Relaxed structures from a DFT study of the reaction Ga(CH3)2* → GaCH3* + CH3* (decomposition of an adsorbed fragment; the group's CH3 moves to a surface Si atom that is three or more bonds from its site, and its Ga atom bonds to a surface Si atom that is two bonds from its site) at the two atoms of one dimer (Si-Ga(CH3)2 and Si-CH3) on otherwise clean Si(001)-2×1

They can include metastable forms and reference structures, such as a clean host or a free molecule. Learned potentials proposed many of the starting structures, and made any amorphous part.

A slab (C3GaH41Si112), relaxed in r2SCAN+rVV10 with the first 64 atoms held:
157
Lattice="15.3748 0 0 0 15.3748 0 0 0 25" pbc="T T F"
H 1.922 0.789 6
H 5.766 0.789 6
H 9.609 0.789 6
H 13.453 0.789 6
H 1.922 3.055 6
H 5.766 3.055 6
H 9.609 3.055 6
H 13.453 3.055 6
H 1.922 4.633 6
H 5.766 4.633 6
H 9.609 4.633 6
H 13.453 4.633 6
H 1.922 6.899 6
H 5.766 6.899 6
H 9.609 6.899 6
H 13.453 6.899 6
H 1.922 8.476 6
H 5.766 8.476 6
H 9.609 8.476 6
H 13.453 8.476 6
H 1.922 10.742 6
H 5.766 10.742 6
H 9.609 10.742 6
H 13.453 10.742 6
H 1.922 12.32 6
H 5.766 12.32 6
H 9.609 12.32 6
H 13.453 12.32 6
H 1.922 14.586 6
H 5.766 14.586 6
H 9.609 14.586 6
H 13.453 14.586 6
Si 1.922 1.922 6.968
Si 5.766 1.922 6.968
Si 9.609 1.922 6.968
Si 13.453 1.922 6.968
Si 1.922 5.766 6.968
Si 5.766 5.766 6.968
Si 9.609 5.766 6.968
Si 13.453 5.766 6.968
Si 1.922 9.609 6.968
Si 5.766 9.609 6.968
Si 9.609 9.609 6.968
Si 13.453 9.609 6.968
Si 1.922 13.453 6.968
Si 5.766 13.453 6.968
Si 9.609 13.453 6.968
Si 13.453 13.453 6.968
Si 0 1.922 8.327
Si 3.844 1.922 8.327
Si 7.687 1.922 8.327
Si 11.531 1.922 8.327
Si 0 5.766 8.327
Si 3.844 5.766 8.327
Si 7.687 5.766 8.327
Si 11.531 5.766 8.327
Si 0 9.609 8.327
Si 3.844 9.609 8.327
Si 7.687 9.609 8.327
Si 11.531 9.609 8.327
Si 0 13.453 8.327
Si 3.844 13.453 8.327
Si 7.687 13.453 8.327
Si 11.531 13.453 8.327
Si 3.907 0 9.682
Si 7.673 0 9.685
Si 11.597 0 9.68
Si 15.358 0 9.687
Si 3.863 3.843 9.685
Si 7.633 3.844 9.688
Si 11.547 3.842 9.686
Si 15.31 3.844 9.683
Si 3.906 7.687 9.679
Si 7.66 7.687 9.676
Si 11.591 7.687 9.676
Si 15.355 7.687 9.686
Si 3.863 11.532 9.685
Si 7.633 11.531 9.688
Si 11.547 11.532 9.686
Si 15.31 11.531 9.683
Si 1.954 0 10.943
Si 9.644 0 10.938
Si 1.891 3.843 10.94
Si 1.952 7.688 10.938
Si 9.631 7.687 10.919
Si 1.891 11.532 10.939
Si 9.589 3.846 10.957
Si 9.588 11.528 10.957
Si 5.793 0 11.14
Si 13.48 0 11.144
Si 5.74 3.842 11.141
Si 13.423 3.845 11.144
Si 5.786 7.688 11.139
Si 13.474 7.688 11.138
Si 5.74 11.532 11.141
Si 13.423 11.53 11.144
Si 1.92 1.923 12.27
Si 9.613 1.915 12.275
Si 1.919 5.766 12.265
Si 9.576 5.782 12.252
Si 1.919 9.609 12.266
Si 9.575 9.593 12.253
Si 1.92 13.452 12.27
Si 9.613 13.459 12.273
Si 5.763 1.919 12.55
Si 5.776 5.762 12.544
Si 5.776 9.613 12.544
Si 13.448 1.923 12.554
Si 13.448 5.772 12.551
Si 13.447 9.603 12.551
Si 5.763 13.457 12.55
Si 13.447 13.452 12.555
Si 3.736 1.816 13.806
Si 11.426 1.8 13.818
Si 0.102 2.031 13.804
Si 7.791 2.014 13.805
Si 0.107 5.661 13.807
Si 7.809 5.738 13.778
Si 11.395 5.832 13.775
Si 3.745 5.87 13.789
Si 3.745 9.508 13.788
Si 11.394 9.544 13.776
Si 7.808 9.637 13.78
Si 0.106 9.713 13.807
Si 0.102 13.343 13.803
Si 7.791 13.36 13.804
Si 3.735 13.562 13.807
Si 11.425 13.575 13.817
Si 0.979 0 14.537
Si 2.854 3.848 14.539
Si 10.5 3.815 14.52
Si 1.001 7.687 14.549
Si 2.854 11.53 14.538
Si 10.498 11.561 14.521
Si 8.692 0 14.552
Si 8.257 7.687 15.038
Si 10.68 7.688 15.084
Si 8.293 3.872 15.191
Si 3.241 7.689 15.249
Si 8.291 11.504 15.193
Si 3.201 0.002 15.261
Si 10.919 0 15.293
Si 0.627 3.844 15.266
Si 0.627 11.529 15.265
H 5.777 5.3 16.718
C 11.44 7.688 16.808
H 12.53 7.687 16.752
H 5.848 10.093 16.785
Ga 6.693 7.679 16.907
H 11.122 6.802 17.361
H 11.123 8.574 17.361
C 6.03 5.954 17.555
C 6.051 9.394 17.6
H 6.803 5.442 18.133
H 5.147 6.095 18.179
H 5.142 9.252 18.186
H 6.815 9.857 18.229

A slab (C3GaH41Si112), relaxed in r2SCAN+rVV10 with the first 64 atoms held:
157
Lattice="15.3748 0 0 0 15.3748 0 0 0 25" pbc="T T F"
H 1.922 0.789 6
H 5.766 0.789 6
H 9.609 0.789 6
H 13.453 0.789 6
H 1.922 3.055 6
H 5.766 3.055 6
H 9.609 3.055 6
H 13.453 3.055 6
H 1.922 4.633 6
H 5.766 4.633 6
H 9.609 4.633 6
H 13.453 4.633 6
H 1.922 6.899 6
H 5.766 6.899 6
H 9.609 6.899 6
H 13.453 6.899 6
H 1.922 8.476 6
H 5.766 8.476 6
H 9.609 8.476 6
H 13.453 8.476 6
H 1.922 10.742 6
H 5.766 10.742 6
H 9.609 10.742 6
H 13.453 10.742 6
H 1.922 12.32 6
H 5.766 12.32 6
H 9.609 12.32 6
H 13.453 12.32 6
H 1.922 14.586 6
H 5.766 14.586 6
H 9.609 14.586 6
H 13.453 14.586 6
Si 1.922 1.922 6.968
Si 5.766 1.922 6.968
Si 9.609 1.922 6.968
Si 13.453 1.922 6.968
Si 1.922 5.766 6.968
Si 5.766 5.766 6.968
Si 9.609 5.766 6.968
Si 13.453 5.766 6.968
Si 1.922 9.609 6.968
Si 5.766 9.609 6.968
Si 9.609 9.609 6.968
Si 13.453 9.609 6.968
Si 1.922 13.453 6.968
Si 5.766 13.453 6.968
Si 9.609 13.453 6.968
Si 13.453 13.453 6.968
Si 0 1.922 8.327
Si 3.844 1.922 8.327
Si 7.687 1.922 8.327
Si 11.531 1.922 8.327
Si 0 5.766 8.327
Si 3.844 5.766 8.327
Si 7.687 5.766 8.327
Si 11.531 5.766 8.327
Si 0 9.609 8.327
Si 3.844 9.609 8.327
Si 7.687 9.609 8.327
Si 11.531 9.609 8.327
Si 0 13.453 8.327
Si 3.844 13.453 8.327
Si 7.687 13.453 8.327
Si 11.531 13.453 8.327
Si 3.86 0 9.688
Si 7.624 0 9.682
Si 11.545 0 9.687
Si 15.31 0 9.682
Si 3.905 3.842 9.68
Si 7.675 3.842 9.686
Si 11.591 3.843 9.686
Si 15.354 3.844 9.688
Si 3.859 7.687 9.684
Si 7.627 7.688 9.676
Si 11.556 7.687 9.678
Si 15.309 7.687 9.682
Si 3.905 11.533 9.68
Si 7.674 11.533 9.685
Si 11.591 11.531 9.686
Si 15.354 11.531 9.687
Si 1.889 -0.001 10.942
Si 9.576 0 10.943
Si 1.952 3.843 10.94
Si 1.89 7.687 10.94
Si 9.586 7.687 10.923
Si 1.952 11.531 10.939
Si 9.638 3.846 10.953
Si 9.637 11.529 10.952
Si 5.739 0 11.144
Si 13.424 0 11.143
Si 5.793 3.837 11.134
Si 13.477 3.847 11.148
Si 5.74 7.687 11.133
Si 13.428 7.687 11.145
Si 5.792 11.537 11.134
Si 13.477 11.528 11.148
Si 1.923 1.922 12.269
Si 9.608 1.919 12.276
Si 1.919 5.765 12.267
Si 9.643 5.777 12.252
Si 1.919 9.609 12.267
Si 9.643 9.598 12.252
Si 1.923 13.451 12.268
Si 9.609 13.455 12.276
Si 5.76 5.761 12.532
Si 5.759 9.614 12.533
Si 5.771 1.922 12.554
Si 13.453 1.921 12.553
Si 13.437 5.767 12.559
Si 13.437 9.608 12.559
Si 5.77 13.453 12.553
Si 13.453 13.454 12.553
Si 7.804 5.82 13.746
Si 7.804 9.553 13.747
Si 0.107 1.813 13.807
Si 7.795 1.805 13.818
Si 3.741 2.031 13.804
Si 11.427 2.022 13.812
Si 3.739 5.656 13.799
Si 11.398 5.732 13.801
Si 0.1 5.871 13.799
Si 0.1 9.502 13.799
Si 11.398 9.646 13.8
Si 3.739 9.725 13.8
Si 3.74 13.345 13.803
Si 11.427 13.355 13.812
Si 0.108 13.559 13.805
Si 7.794 13.568 13.817
Si 2.859 0.001 14.538
Si 0.99 3.845 14.537
Si 8.712 3.822 14.531
Si 2.861 7.69 14.534
Si 0.991 11.528 14.537
Si 8.711 11.551 14.532
Si 10.531 0.001 14.55
Si 8.444 7.686 15.045
Si 10.867 7.689 15.022
Si 10.924 3.869 15.222
Si 10.923 11.508 15.221
Si 8.306 -0.001 15.285
Si 3.218 3.846 15.264
Si 0.635 7.686 15.255
Si 3.217 11.533 15.267
Si 0.636 15.373 15.264
H 12.665 7.7 16.728
C 11.572 7.69 16.77
Ga 7.267 7.7 17.144
H 5.958 5.527 17.17
H 11.261 6.796 17.314
H 11.246 8.575 17.32
H 6.061 9.917 17.325
H 7.537 5.278 17.9
C 6.693 5.969 17.85
C 6.854 9.448 17.916
H 7.721 10.109 17.872
H 6.241 6.051 18.839
H 6.51 9.375 18.948

A slab (C3GaH41Si112), relaxed in r2SCAN+rVV10 with the first 64 atoms held:
157
Lattice="15.3748 0 0 0 15.3748 0 0 0 27.5" pbc="T T F"
H 1.922 0.789 6
H 5.766 0.789 6
H 9.609 0.789 6
H 13.453 0.789 6
H 1.922 3.055 6
H 5.766 3.055 6
H 9.609 3.055 6
H 13.453 3.055 6
H 1.922 4.633 6
H 5.766 4.633 6
H 9.609 4.633 6
H 13.453 4.633 6
H 1.922 6.899 6
H 5.766 6.899 6
H 9.609 6.899 6
H 13.453 6.899 6
H 1.922 8.476 6
H 5.766 8.476 6
H 9.609 8.476 6
H 13.453 8.476 6
H 1.922 10.742 6
H 5.766 10.742 6
H 9.609 10.742 6
H 13.453 10.742 6
H 1.922 12.32 6
H 5.766 12.32 6
H 9.609 12.32 6
H 13.453 12.32 6
H 1.922 14.586 6
H 5.766 14.586 6
H 9.609 14.586 6
H 13.453 14.586 6
Si 1.922 1.922 6.968
Si 5.766 1.922 6.968
Si 9.609 1.922 6.968
Si 13.453 1.922 6.968
Si 1.922 5.766 6.968
Si 5.766 5.766 6.968
Si 9.609 5.766 6.968
Si 13.453 5.766 6.968
Si 1.922 9.609 6.968
Si 5.766 9.609 6.968
Si 9.609 9.609 6.968
Si 13.453 9.609 6.968
Si 1.922 13.453 6.968
Si 5.766 13.453 6.968
Si 9.609 13.453 6.968
Si 13.453 13.453 6.968
Si 0 1.922 8.327
Si 3.844 1.922 8.327
Si 7.687 1.922 8.327
Si 11.531 1.922 8.327
Si 0 5.766 8.327
Si 3.844 5.766 8.327
Si 7.687 5.766 8.327
Si 11.531 5.766 8.327
Si 0 9.609 8.327
Si 3.844 9.609 8.327
Si 7.687 9.609 8.327
Si 11.531 9.609 8.327
Si 0 13.453 8.327
Si 3.844 13.453 8.327
Si 7.687 13.453 8.327
Si 11.531 13.453 8.327
Si 3.861 0 9.688
Si 7.624 0 9.683
Si 11.545 0 9.686
Si 15.309 0 9.682
Si 3.906 3.842 9.68
Si 7.674 3.842 9.686
Si 11.59 3.843 9.685
Si 15.354 3.844 9.687
Si 3.859 7.687 9.685
Si 7.628 7.687 9.677
Si 11.557 7.687 9.678
Si 15.31 7.687 9.683
Si 3.905 11.533 9.68
Si 7.674 11.533 9.686
Si 11.591 11.531 9.685
Si 15.354 11.53 9.687
Si 1.889 0 10.94
Si 9.577 0 10.946
Si 1.952 3.844 10.939
Si 1.89 7.687 10.942
Si 9.588 7.687 10.922
Si 1.952 11.531 10.939
Si 9.637 3.846 10.952
Si 9.638 11.53 10.951
Si 5.74 0 11.146
Si 13.423 0 11.141
Si 5.792 3.835 11.136
Si 13.476 3.849 11.146
Si 5.74 7.687 11.133
Si 13.428 7.687 11.145
Si 5.792 11.539 11.135
Si 13.477 11.526 11.145
Si 9.645 9.598 12.248
Si 1.922 1.923 12.266
Si 9.611 1.92 12.277
Si 1.921 5.765 12.269
Si 9.643 5.777 12.251
Si 1.922 9.61 12.269
Si 1.923 13.452 12.268
Si 9.61 13.455 12.277
Si 13.452 1.923 12.548
Si 5.76 5.76 12.534
Si 5.76 9.614 12.533
Si 13.452 13.452 12.548
Si 5.771 1.92 12.558
Si 13.436 5.768 12.559
Si 13.437 9.607 12.559
Si 5.771 13.454 12.557
Si 7.805 5.82 13.746
Si 7.807 9.552 13.741
Si 0.105 1.815 13.8
Si 7.798 1.805 13.819
Si 3.737 2.027 13.803
Si 11.43 2.025 13.81
Si 3.741 5.654 13.803
Si 11.397 5.732 13.802
Si 0.099 5.87 13.798
Si 0.1 9.503 13.799
Si 11.397 9.645 13.8
Si 3.742 9.721 13.803
Si 3.738 13.349 13.805
Si 11.43 13.351 13.81
Si 0.105 13.558 13.801
Si 7.797 13.566 13.82
Si 2.844 0.001 14.537
Si 0.987 3.844 14.536
Si 8.713 3.823 14.532
Si 2.862 7.688 14.536
Si 0.988 11.529 14.538
Si 8.712 11.548 14.532
Si 10.548 0 14.551
Si 8.441 7.686 15.046
Si 10.866 7.69 15.026
Si 10.926 3.869 15.222
Si 0.637 7.686 15.25
Si 10.926 11.506 15.222
Si 0.62 -0.001 15.261
Si 8.322 -0.001 15.279
Si 3.214 3.841 15.263
Si 3.215 11.534 15.263
H 12.672 7.693 16.721
C 11.58 7.691 16.769
H 5.625 5.692 16.97
Ga 7.093 7.752 17.039
H 5.828 9.935 17.121
H 11.265 6.802 17.319
H 11.262 8.58 17.318
H 7.154 5.292 17.738
C 6.373 6.053 17.685
C 6.63 9.518 17.74
H 7.474 10.208 17.683
H 5.894 6.145 18.66
H 6.269 9.472 18.767

A slab (C3GaH41Si112), relaxed in r2SCAN+rVV10 with the first 64 atoms held:
157
Lattice="15.3748 0 0 0 15.3748 0 0 0 27.5" pbc="T T F"
H 1.922 0.789 6
H 5.766 0.789 6
H 9.609 0.789 6
H 13.453 0.789 6
H 1.922 3.055 6
H 5.766 3.055 6
H 9.609 3.055 6
H 13.453 3.055 6
H 1.922 4.633 6
H 5.766 4.633 6
H 9.609 4.633 6
H 13.453 4.633 6
H 1.922 6.899 6
H 5.766 6.899 6
H 9.609 6.899 6
H 13.453 6.899 6
H 1.922 8.476 6
H 5.766 8.476 6
H 9.609 8.476 6
H 13.453 8.476 6
H 1.922 10.742 6
H 5.766 10.742 6
H 9.609 10.742 6
H 13.453 10.742 6
H 1.922 12.32 6
H 5.766 12.32 6
H 9.609 12.32 6
H 13.453 12.32 6
H 1.922 14.586 6
H 5.766 14.586 6
H 9.609 14.586 6
H 13.453 14.586 6
Si 1.922 1.922 6.968
Si 5.766 1.922 6.968
Si 9.609 1.922 6.968
Si 13.453 1.922 6.968
Si 1.922 5.766 6.968
Si 5.766 5.766 6.968
Si 9.609 5.766 6.968
Si 13.453 5.766 6.968
Si 1.922 9.609 6.968
Si 5.766 9.609 6.968
Si 9.609 9.609 6.968
Si 13.453 9.609 6.968
Si 1.922 13.453 6.968
Si 5.766 13.453 6.968
Si 9.609 13.453 6.968
Si 13.453 13.453 6.968
Si 0 1.922 8.327
Si 3.844 1.922 8.327
Si 7.687 1.922 8.327
Si 11.531 1.922 8.327
Si 0 5.766 8.327
Si 3.844 5.766 8.327
Si 7.687 5.766 8.327
Si 11.531 5.766 8.327
Si 0 9.609 8.327
Si 3.844 9.609 8.327
Si 7.687 9.609 8.327
Si 11.531 9.609 8.327
Si 0 13.453 8.327
Si 3.844 13.453 8.327
Si 7.687 13.453 8.327
Si 11.531 13.453 8.327
Si 3.862 0 9.688
Si 7.624 0 9.683
Si 11.545 0 9.686
Si 15.31 0 9.682
Si 3.906 3.842 9.68
Si 7.673 3.842 9.686
Si 11.59 3.843 9.685
Si 15.354 3.844 9.686
Si 3.859 7.687 9.685
Si 7.627 7.687 9.677
Si 11.556 7.687 9.678
Si 15.31 7.687 9.682
Si 3.906 11.533 9.68
Si 7.674 11.533 9.686
Si 11.59 11.531 9.685
Si 15.354 11.531 9.687
Si 1.89 0 10.94
Si 9.577 0 10.945
Si 1.952 3.843 10.938
Si 1.89 7.687 10.941
Si 9.587 7.687 10.924
Si 1.952 11.531 10.939
Si 9.637 3.846 10.952
Si 9.637 11.529 10.952
Si 5.74 0 11.147
Si 13.423 0 11.141
Si 5.792 3.835 11.136
Si 13.477 3.848 11.144
Si 5.741 7.687 11.134
Si 13.428 7.687 11.144
Si 5.792 11.539 11.136
Si 13.477 11.526 11.144
Si 1.923 1.923 12.267
Si 9.611 1.92 12.277
Si 1.921 5.764 12.268
Si 9.643 5.776 12.251
Si 1.921 9.61 12.267
Si 9.643 9.598 12.251
Si 1.923 13.452 12.267
Si 9.611 13.455 12.277
Si 13.453 1.923 12.548
Si 5.76 5.76 12.534
Si 5.759 9.614 12.534
Si 13.454 13.452 12.548
Si 5.771 1.92 12.559
Si 13.437 5.767 12.557
Si 13.438 9.608 12.557
Si 5.771 13.454 12.558
Si 7.804 5.819 13.747
Si 7.804 9.554 13.747
Si 0.105 1.815 13.801
Si 7.799 1.806 13.82
Si 3.737 2.028 13.805
Si 11.431 2.025 13.809
Si 3.74 5.655 13.802
Si 11.399 5.731 13.799
Si 0.099 5.869 13.797
Si 0.1 9.504 13.798
Si 11.399 9.644 13.798
Si 3.74 9.722 13.802
Si 3.737 13.349 13.805
Si 11.431 13.351 13.809
Si 0.106 13.558 13.801
Si 7.799 13.568 13.82
Si 2.841 0.001 14.537
Si 0.989 3.844 14.536
Si 8.714 3.824 14.534
Si 2.859 7.688 14.532
Si 0.989 11.529 14.537
Si 8.712 11.55 14.535
Si 10.551 0 14.551
Si 8.444 7.686 15.043
Si 10.869 7.688 15.021
Si 10.927 3.869 15.22
Si 0.635 7.686 15.247
Si 10.927 11.506 15.218
Si 0.616 0 15.264
Si 8.326 -0.001 15.278
Si 3.215 3.843 15.264
Si 3.216 11.534 15.264
H 12.668 7.692 16.724
C 11.576 7.689 16.767
Ga 7.239 7.689 17.125
H 5.881 5.558 17.198
H 11.26 6.799 17.315
H 11.256 8.578 17.315
H 5.945 9.855 17.274
H 7.505 5.232 17.79
C 6.684 5.952 17.83
H 7.596 10.13 17.814
C 6.759 9.431 17.872
H 6.312 6.015 18.852
H 6.419 9.361 18.905

A slab (C3GaH43Si112), relaxed in r2SCAN+rVV10 with the first 64 atoms held:
159
Lattice="15.3748 0 0 0 15.3748 0 0 0 27.5" pbc="T T F"
H 1.922 0.789 6
H 5.766 0.789 6
H 9.609 0.789 6
H 13.453 0.789 6
H 1.922 3.055 6
H 5.766 3.055 6
H 9.609 3.055 6
H 13.453 3.055 6
H 1.922 4.633 6
H 5.766 4.633 6
H 9.609 4.633 6
H 13.453 4.633 6
H 1.922 6.899 6
H 5.766 6.899 6
H 9.609 6.899 6
H 13.453 6.899 6
H 1.922 8.476 6
H 5.766 8.476 6
H 9.609 8.476 6
H 13.453 8.476 6
H 1.922 10.742 6
H 5.766 10.742 6
H 9.609 10.742 6
H 13.453 10.742 6
H 1.922 12.32 6
H 5.766 12.32 6
H 9.609 12.32 6
H 13.453 12.32 6
H 1.922 14.586 6
H 5.766 14.586 6
H 9.609 14.586 6
H 13.453 14.586 6
Si 1.922 1.922 6.968
Si 5.766 1.922 6.968
Si 9.609 1.922 6.968
Si 13.453 1.922 6.968
Si 1.922 5.766 6.968
Si 5.766 5.766 6.968
Si 9.609 5.766 6.968
Si 13.453 5.766 6.968
Si 1.922 9.609 6.968
Si 5.766 9.609 6.968
Si 9.609 9.609 6.968
Si 13.453 9.609 6.968
Si 1.922 13.453 6.968
Si 5.766 13.453 6.968
Si 9.609 13.453 6.968
Si 13.453 13.453 6.968
Si 0 1.922 8.327
Si 3.844 1.922 8.327
Si 7.687 1.922 8.327
Si 11.531 1.922 8.327
Si 0 5.766 8.327
Si 3.844 5.766 8.327
Si 7.687 5.766 8.327
Si 11.531 5.766 8.327
Si 0 9.609 8.327
Si 3.844 9.609 8.327
Si 7.687 9.609 8.327
Si 11.531 9.609 8.327
Si 0 13.453 8.327
Si 3.844 13.453 8.327
Si 7.687 13.453 8.327
Si 11.531 13.453 8.327
Si 15.313 0.001 9.681
Si 3.898 3.846 9.692
Si 7.666 3.845 9.693
Si 11.566 3.849 9.699
Si 15.345 3.843 9.69
Si 3.871 7.683 9.673
Si 7.634 7.687 9.677
Si 11.567 7.676 9.669
Si 15.325 7.684 9.671
Si 3.895 11.537 9.679
Si 7.662 11.534 9.678
Si 11.595 11.541 9.669
Si 15.365 11.534 9.685
Si 3.868 15.372 9.695
Si 7.632 15.372 9.694
Si 11.536 15.37 9.698
Si 1.891 0 10.943
Si 1.905 7.686 10.922
Si 9.604 7.662 10.912
Si 9.639 11.551 10.914
Si 1.936 3.844 10.952
Si 9.612 3.868 10.988
Si 1.95 11.525 10.958
Si 9.574 15.356 10.984
Si 13.427 0.007 11.14
Si 13.461 3.843 11.146
Si 5.745 7.678 11.127
Si 13.445 7.675 11.121
Si 5.778 11.546 11.126
Si 13.48 11.543 11.122
Si 5.791 3.849 11.152
Si 5.749 15.365 11.162
Si 9.689 9.605 12.153
Si 1.916 1.918 12.278
Si 9.598 1.922 12.289
Si 1.938 5.776 12.251
Si 9.592 5.802 12.322
Si 1.973 9.59 12.261
Si 9.558 13.42 12.311
Si 1.922 13.455 12.279
Si 5.748 9.614 12.494
Si 13.47 9.61 12.497
Si 13.465 13.458 12.542
Si 5.766 1.923 12.559
Si 13.446 1.922 12.564
Si 5.752 5.773 12.565
Si 13.413 5.766 12.551
Si 5.785 13.44 12.583
Si 7.855 9.62 13.548
Si 0.118 9.568 13.743
Si 11.441 9.593 13.709
Si 0.103 1.802 13.819
Si 7.788 1.833 13.825
Si 3.737 2.019 13.809
Si 11.416 2.032 13.824
Si 3.706 5.716 13.781
Si 11.383 5.748 13.826
Si 0.093 5.804 13.751
Si 3.745 9.64 13.801
Si 3.744 13.348 13.811
Si 11.427 13.41 13.775
Si 0.108 13.572 13.821
Si 7.756 5.885 13.876
Si 7.798 13.454 13.893
Si 1.027 3.814 14.536
Si 1.034 11.559 14.533
Si 10.492 0.022 14.557
Si 8.687 3.857 14.578
Si 2.854 15.369 14.555
Si 0.794 7.686 14.989
Si 3.2 7.671 15.002
Si 10.847 7.727 15.007
Si 8.434 7.873 15.035
Si 8.396 11.41 14.996
Si 10.789 11.473 14.958
Si 3.239 3.864 15.222
Si 10.908 3.876 15.227
Si 3.247 11.504 15.223
Si 8.284 15.363 15.244
Si 0.628 0 15.286
H 11.363 11.465 16.337
H 0.221 7.693 16.369
Ga 7.611 9.659 16.539
H 12.664 7.742 16.699
C 11.573 7.784 16.747
H 4.932 7.509 16.766
C 3.842 7.587 16.771
H 3.443 6.703 17.272
H 11.225 6.933 17.335
H 3.561 8.474 17.342
H 11.287 8.704 17.26
H 5.349 10.264 17.496
C 6.256 9.845 17.94
H 6.018 8.907 18.438
H 6.635 10.564 18.668

A slab (C3GaH41Si112), relaxed in r2SCAN+rVV10 with the first 64 atoms held:
157
Lattice="15.3748 0 0 0 15.3748 0 0 0 27.5" pbc="T T F"
H 1.922 0.789 6
H 5.766 0.789 6
H 9.609 0.789 6
H 13.453 0.789 6
H 1.922 3.055 6
H 5.766 3.055 6
H 9.609 3.055 6
H 13.453 3.055 6
H 1.922 4.633 6
H 5.766 4.633 6
H 9.609 4.633 6
H 13.453 4.633 6
H 1.922 6.899 6
H 5.766 6.899 6
H 9.609 6.899 6
H 13.453 6.899 6
H 1.922 8.476 6
H 5.766 8.476 6
H 9.609 8.476 6
H 13.453 8.476 6
H 1.922 10.742 6
H 5.766 10.742 6
H 9.609 10.742 6
H 13.453 10.742 6
H 1.922 12.32 6
H 5.766 12.32 6
H 9.609 12.32 6
H 13.453 12.32 6
H 1.922 14.586 6
H 5.766 14.586 6
H 9.609 14.586 6
H 13.453 14.586 6
Si 1.922 1.922 6.968
Si 5.766 1.922 6.968
Si 9.609 1.922 6.968
Si 13.453 1.922 6.968
Si 1.922 5.766 6.968
Si 5.766 5.766 6.968
Si 9.609 5.766 6.968
Si 13.453 5.766 6.968
Si 1.922 9.609 6.968
Si 5.766 9.609 6.968
Si 9.609 9.609 6.968
Si 13.453 9.609 6.968
Si 1.922 13.453 6.968
Si 5.766 13.453 6.968
Si 9.609 13.453 6.968
Si 13.453 13.453 6.968
Si 0 1.922 8.327
Si 3.844 1.922 8.327
Si 7.687 1.922 8.327
Si 11.531 1.922 8.327
Si 0 5.766 8.327
Si 3.844 5.766 8.327
Si 7.687 5.766 8.327
Si 11.531 5.766 8.327
Si 0 9.609 8.327
Si 3.844 9.609 8.327
Si 7.687 9.609 8.327
Si 11.531 9.609 8.327
Si 0 13.453 8.327
Si 3.844 13.453 8.327
Si 7.687 13.453 8.327
Si 11.531 13.453 8.327
Si 15.314 0.001 9.68
Si 3.899 3.846 9.691
Si 7.666 3.845 9.691
Si 11.563 3.849 9.698
Si 15.346 3.843 9.69
Si 3.864 7.682 9.676
Si 7.63 7.686 9.674
Si 11.563 7.677 9.668
Si 15.325 7.684 9.673
Si 3.898 11.536 9.678
Si 7.668 11.535 9.681
Si 11.594 11.542 9.67
Si 15.368 11.533 9.685
Si 3.871 15.372 9.693
Si 7.632 15.371 9.692
Si 11.535 15.37 9.698
Si 1.894 -0.001 10.939
Si 1.9 7.686 10.935
Si 9.599 7.662 10.91
Si 9.644 11.556 10.927
Si 1.938 3.845 10.951
Si 9.609 3.867 10.987
Si 1.953 11.524 10.958
Si 9.573 15.355 10.984
Si 13.428 0.008 11.137
Si 13.459 3.841 11.143
Si 5.741 7.676 11.124
Si 13.442 7.673 11.118
Si 5.782 11.547 11.126
Si 13.481 11.544 11.12
Si 5.793 3.847 11.15
Si 5.751 15.365 11.161
Si 9.686 9.603 12.155
Si 1.919 1.916 12.272
Si 9.596 1.923 12.285
Si 1.94 5.774 12.263
Si 9.588 5.802 12.32
Si 1.977 9.592 12.274
Si 9.559 13.426 12.327
Si 1.929 13.457 12.273
Si 13.403 5.765 12.546
Si 5.748 9.612 12.488
Si 13.466 9.609 12.49
Si 13.475 13.459 12.537
Si 5.769 1.922 12.558
Si 13.445 1.921 12.561
Si 5.754 5.771 12.563
Si 5.789 13.443 12.584
Si 7.85 9.616 13.548
Si 0.101 9.572 13.749
Si 11.445 9.58 13.708
Si 0.104 1.803 13.811
Si 7.789 1.825 13.826
Si 3.738 2.02 13.805
Si 11.413 2.028 13.815
Si 3.715 5.712 13.785
Si 11.377 5.742 13.825
Si 0.075 5.798 13.756
Si 3.755 9.643 13.805
Si 3.747 13.35 13.806
Si 11.448 13.415 13.786
Si 0.116 13.572 13.812
Si 7.756 5.882 13.874
Si 7.796 13.464 13.902
Si 1.024 3.815 14.532
Si 1.034 11.556 14.532
Si 2.856 15.371 14.55
Si 10.5 0.016 14.563
Si 8.686 3.851 14.574
Si 0.818 7.684 14.926
Si 10.765 11.473 14.894
Si 3.219 7.671 15.003
Si 10.847 7.719 15.011
Si 8.435 7.869 15.034
Si 8.388 11.412 14.995
Si 3.239 3.861 15.221
Si 10.906 3.869 15.224
Si 3.25 11.507 15.22
Si 0.629 0.001 15.278
Si 8.289 15.365 15.261
Ga 7.615 9.652 16.539
H 12.661 7.734 16.705
H 4.93 7.5 16.786
C 3.84 7.584 16.776
C 11.57 7.776 16.75
H 3.429 6.702 17.271
H 11.221 6.928 17.342
H 3.554 8.471 17.343
H 11.285 8.7 17.259
H 5.349 10.24 17.494
C 6.261 9.838 17.941
H 6.037 8.903 18.45
H 6.633 10.571 18.66
